Tetragonal RbAgH3 from first principles

RbAgH3 was derived from KAuH3 (I4/mmm; itself a constructed crystal) by replacing Au by Ag, then replacing K by Rb.

We optimised the atoms and lattice with plane-wave PBEsol in our DFT code, keeping the symmetry. For comparison we relaxed it with the hybrid HSE06 (our DFT code), the machine-learned potential PET-OMat-S and r2SCAN (VASP).

Computing times, on virtual CPUs of a shared Intel Xeon server
Method | k-points | One run
PBEsol (our DFT code) | 8×8×8 | 66 s on 1 CPU
r2SCAN (VASP) | 8×8×8 | not given
HSE06 (our DFT code) | 8×8×8 | 79 s on 8 CPUs
RPA@r2SCAN (VASP) | n/a | not given
PET-OMat-S | n/a | under 1 s on 1 CPU
One run is the wall time to compute the 10-atom cell from scratch, at fixed geometry with those k-points, plus any analysis of its bands, orbitals and charges, which differs between methods. The RPA's time for a cell covers about twenty starts of its program, on the primitive cell and several k-meshes, which count as one run.

{"space_group": "I4/mmm (No. 139)", "abc_angstrom": [5.713, 5.713, 8.933], "angles": [90, 90, 90], "sites": [["H", "4e", 0, 0, 0.1917], ["H", "8h", 0.2898, 0.2898, 0], ["Rb", "4d", 0, 0.5, 0.25], ["Ag", "2a", 0, 0, 0], ["Ag", "2b", 0, 0, 0.5]]}

Property | Method and value
Band gap (eV) | PBEsol gives 0.62, HSE06 gives 2.31, r2SCAN gives 1.29
Formation energy (eV/atom) | PBEsol gives −0.031, HSE06 gives 0.028, PET-OMat-S gives −0.001, r2SCAN gives −0.031
Volume per atom (Å³) | PBEsol gives 14.58, HSE06 gives 16.74, PET-OMat-S gives 16.36, r2SCAN gives 15.65
Bulk modulus (GPa) | PBEsol gives 18, HSE06 gives 13, PET-OMat-S gives 12, r2SCAN gives 16
Harmonic-mean electron mass (m_e) | PBEsol gives 0.367, HSE06 gives 0.428, r2SCAN gives 0.504
Harmonic-mean hole mass (m_e) | PBEsol gives 0.24, HSE06 gives 0.44, r2SCAN gives 0.35

In PBEsol the gap is indirect; the valence edge is mainly H s and Ag d; the conduction edge is mainly H s.

At 0 K, PBEsol finds no imaginary vibration at the zone centre. The RPA's numerical error is about 5 meV per atom in a crystal with a clear gap and 15 in one without, or at times three times that, so it doesn't resolve smaller differences. In RPA@r2SCAN (VASP), at the PBEsol geometry and so with some strain energy, this crystal's formation energy from the elements is 0.071 eV/atom.